Relaxed structures: Pnma Sn2S3(001) on P63/m Si3N4(10-10)

2 cells of Sn2S3(001) on 3 of Si3N4(10-10), with [010] along [1-210]; the film is strained by +1.1% and −2.8% in the plane and +1.0% along its normal. The learned potential PET-MAD placed the film on the substrate, for up to three pairs of terminations. DFT then relaxed up to 6 Å on each side of the interface, with the rest of the substrate held and the rest of the film rigid, and the same atoms of each slab alone.

The interface (72 N, 48 S, 54 Si and 32 Sn atoms), relaxed in r2SCAN+rVV10:
206
Lattice="0 7.5971 0 -8.7082 0 0 0 0 60.48" pbc="T T F"
N -6.529 3.792 6.735
N -3.626 3.792 6.735
N -0.723 3.792 6.735
N -6.533 6.566 6.853
N -3.63 6.566 6.853
N -0.727 6.566 6.853
Si -7.984 7.366 6.914
Si -5.082 7.366 6.914
Si -2.179 7.366 6.914
N -7.983 1.39 7.036
N -5.08 1.39 7.036
N -2.178 1.39 7.036
Si -6.531 2.332 7.441
Si -3.629 2.332 7.441
Si -0.726 2.332 7.441
Si -6.53 5.009 7.809
Si -3.628 5.009 7.809
Si -0.725 5.009 7.809
N -7.982 5.274 8.764
N -5.079 5.274 8.764
N -2.177 5.274 8.764
N -6.531 2.349 9.198
N -3.628 2.349 9.198
N -0.725 2.349 9.198
Si -7.982 2.409 10.14
Si -5.079 2.409 10.14
Si -2.177 2.409 10.14
Si -7.984 5.399 10.5
Si -5.081 5.399 10.5
Si -2.179 5.399 10.5
N -6.533 6.233 10.943
N -3.63 6.233 10.943
N -0.728 6.233 10.943
N -7.983 1.015 11.159
N -5.08 1.015 11.159
N -2.177 1.015 11.159
N -7.983 3.803 11.165
N -5.08 3.803 11.165
N -2.177 3.803 11.165
Si -6.531 0.215 11.651
Si -3.628 0.215 11.651
Si -0.726 0.215 11.651
Si -7.982 3.583 12.887
Si -5.08 3.583 12.887
Si -2.177 3.583 12.887
N -6.531 0 13.366
N -3.628 0 13.366
N -0.726 0 13.366
N -6.531 2.776 13.386
N -3.628 2.776 13.386
N -0.726 2.776 13.386
N -7.982 5.169 13.587
N -5.08 5.169 13.587
N -2.177 5.169 13.587
Si -6.531 6.005 14.037
Si -3.628 6.005 14.037
Si -0.726 6.005 14.037
Si -6.531 1.377 14.409
Si -3.628 1.377 14.409
Si -0.726 1.377 14.409
N -7.982 1.406 15.358
N -5.08 1.406 15.358
N -2.177 1.406 15.358
N -6.531 6.191 15.76
N -3.628 6.191 15.76
N -0.726 6.191 15.76
Si -7.982 6.22 16.708
Si -5.08 6.22 16.708
Si -2.177 6.22 16.708
Si -7.982 1.592 17.081
Si -5.08 1.592 17.081
Si -2.177 1.592 17.081
N -6.531 2.428 17.53
N -3.628 2.428 17.53
N -0.726 2.428 17.53
N -7.982 4.821 17.731
N -5.08 4.821 17.731
N -2.177 4.821 17.731
N -7.982 0 17.752
N -5.08 0 17.752
N -2.177 0 17.752
Si -6.531 4.014 18.231
Si -3.628 4.014 18.231
Si -0.726 4.014 18.231
Si -7.982 7.382 19.466
Si -5.08 7.382 19.466
Si -2.177 7.382 19.466
N -6.526 3.781 19.936
N -3.62 3.778 19.935
N -6.531 6.571 19.914
N -3.624 6.567 19.925
N -0.73 6.569 19.924
N -0.739 3.754 19.979
N -7.977 1.345 20.239
N -2.176 1.343 20.233
N -5.079 1.355 20.221
Si -6.525 2.213 20.673
Si -3.629 2.205 20.66
Si -0.722 2.162 20.691
Si -6.535 5.187 20.938
Si -3.624 5.173 20.941
Si -0.729 5.184 20.949
N -7.99 5.236 21.84
N -2.184 5.238 21.896
N -5.067 5.264 21.853
N -6.521 2.483 22.385
N -3.625 2.464 22.373
N -0.722 2.161 22.526
Si -5.078 2.606 23.337
Si -2.236 2.66 23.405
Si -7.897 2.68 23.463
Si -7.981 5.471 23.568
Si -5.112 5.507 23.551
Si -2.16 5.489 23.617
N -6.546 6.434 23.792
Si -0.706 0.556 23.89
N -0.727 6.471 23.857
N -3.631 6.357 24.139
N -8.032 4.035 24.339
N -5.025 3.998 24.289
N -5.075 1.143 24.353
N -7.931 1.17 24.404
N -2.204 1.19 24.393
N -2.227 4.003 24.384
Si -6.529 0.253 24.735
Si -3.624 0.355 24.77
Sn -3.811 4.305 26.045
S -6.158 6.693 26.584
S -6.041 2.632 26.729
Sn -4.462 0.823 27.492
S -0.271 4.708 27.946
S -0.225 0.9 28.013
Sn -7.298 2.892 28.804
Sn -7.43 6.579 28.868
S -3.085 2.76 29.35
S -3.075 6.619 29.371
S -5.862 4.793 29.609
S -5.812 0.856 29.695
Sn -1.526 0.906 30.201
Sn -1.524 4.684 30.17
S -8.638 2.801 30.998
S -8.693 6.6 31.057
Sn -4.393 2.813 31.799
Sn -4.393 6.611 31.799
S -2.671 0.899 32.424
S -2.671 4.697 32.424
S -7.028 0.892 33.542
S -7.028 4.69 33.542
Sn -0.036 2.81 34.178
Sn -0.036 6.608 34.178
S -4.309 2.789 35.041
S -4.309 6.588 35.041
Sn -5.933 0.899 35.801
Sn -5.933 4.698 35.801
S -1.53 0.884 36.515
S -1.53 4.683 36.515
S -7.473 2.796 36.593
S -7.473 6.594 36.593
Sn -3.075 2.784 37.297
Sn -3.075 6.583 37.297
S -4.696 0.894 38.06
S -4.696 4.693 38.06
Sn -0.26 0.877 38.93
Sn -0.26 4.676 38.93
S -1.979 2.79 39.555
S -1.979 6.588 39.555
S -6.332 2.796 40.668
S -6.332 6.594 40.668
Sn -4.613 0.88 41.294
Sn -4.613 4.679 41.294
S -0.345 0.894 42.151
S -0.345 4.693 42.151
Sn -7.438 2.786 42.922
Sn -7.438 6.585 42.922
S -3.116 2.802 43.632
S -3.116 6.601 43.632
S -5.894 0.888 43.702
S -5.894 4.686 43.702
Sn -1.574 0.904 44.414
Sn -1.574 4.703 44.414
S -8.665 2.794 45.188
S -8.665 6.593 45.188
Sn -4.393 2.813 46.045
Sn -4.393 6.611 46.045
S -2.671 0.899 46.669
S -2.671 4.697 46.669
S -7.028 0.892 47.787
S -7.028 4.69 47.787
Sn -0.036 2.81 48.423
Sn -0.036 6.608 48.423
S -4.265 2.796 49.289
S -4.265 6.594 49.289
Sn -5.888 0.897 50.031
Sn -5.888 4.696 50.031
S -1.556 0.896 50.8
S -7.451 2.797 50.788
S -1.556 4.695 50.8
S -7.451 6.596 50.788
Sn -3.142 2.795 51.604
Sn -3.142 6.594 51.604
S -4.759 0.896 52.319
S -4.759 4.695 52.319
Sn -0.255 0.895 53.078
Sn -0.255 4.693 53.078
S -1.939 2.794 53.797
S -1.939 6.593 53.797

The strained slab of Pnma Sn2S3(001) alone (48 S and 32 Sn atoms), relaxed in r2SCAN+rVV10:
80
Lattice="0 7.5971 0 -8.7082 0 0 0 0 40.96" pbc="T T F"
S -6.28 2.797 6.779
S -6.281 6.596 6.781
Sn -4.604 0.898 7.501
Sn -4.604 4.697 7.501
S -0.395 0.899 8.262
S -0.396 4.697 8.262
Sn -7.481 2.798 8.976
Sn -7.482 6.596 8.977
S -5.905 0.898 9.785
S -3.108 2.798 9.782
S -5.905 4.697 9.785
S -3.109 6.597 9.781
Sn -1.541 0.898 10.549
Sn -1.541 4.698 10.548
S -8.623 2.797 11.289
S -8.623 6.596 11.29
Sn -4.383 2.81 12.172
Sn -4.383 6.608 12.172
S -2.662 0.896 12.797
S -2.662 4.695 12.797
S -7.018 0.889 13.915
S -7.018 4.687 13.915
Sn -0.026 2.807 14.55
Sn -0.026 6.605 14.55
S -4.299 2.787 15.413
S -4.299 6.585 15.413
Sn -5.924 0.896 16.173
Sn -5.924 4.695 16.173
S -1.52 0.881 16.887
S -1.52 4.68 16.887
S -7.464 2.793 16.965
S -7.464 6.591 16.965
Sn -3.065 2.781 17.67
Sn -3.065 6.58 17.67
S -4.686 0.891 18.433
S -4.686 4.69 18.433
Sn -0.251 0.874 19.303
Sn -0.251 4.673 19.303
S -1.969 2.787 19.928
S -1.969 6.585 19.928
S -6.322 2.793 21.041
S -6.322 6.591 21.041
Sn -4.603 0.877 21.666
Sn -4.603 4.676 21.666
S -0.336 0.892 22.523
S -0.336 4.69 22.523
Sn -7.429 2.784 23.294
Sn -7.429 6.582 23.294
S -3.106 2.799 24.004
S -3.106 6.598 24.004
S -5.884 0.885 24.074
S -5.884 4.684 24.074
Sn -1.564 0.901 24.787
Sn -1.564 4.7 24.787
S -8.656 2.791 25.56
S -8.656 6.59 25.56
Sn -4.383 2.81 26.417
Sn -4.383 6.608 26.417
S -2.662 0.896 27.042
S -2.662 4.695 27.042
S -7.018 0.889 28.16
S -7.018 4.687 28.16
Sn -0.026 2.807 28.795
Sn -0.026 6.605 28.795
S -4.255 2.793 29.661
S -4.255 6.591 29.661
Sn -5.879 0.894 30.404
Sn -5.879 4.693 30.404
S -1.546 0.893 31.172
S -7.442 2.794 31.161
S -1.546 4.692 31.172
S -7.442 6.593 31.161
Sn -3.133 2.792 31.976
Sn -3.133 6.591 31.976
S -4.749 0.893 32.692
S -4.749 4.692 32.692
Sn -0.245 0.892 33.451
Sn -0.245 4.69 33.451
S -1.929 2.791 34.169
S -1.929 6.59 34.169
